Relaxed crystal structures

AcPt2Pb2 (I4/mmm), relaxed in PBE:
{"group": "I4/mmm", "cell": {"a": 4.505, "c": 12.832}, "sites": [["Ac", "2a", 0, 0, 0], ["Pb", "4d", 0, 0.5, 0.25], ["Pt", "4e", 0, 0, 0.3986]]}
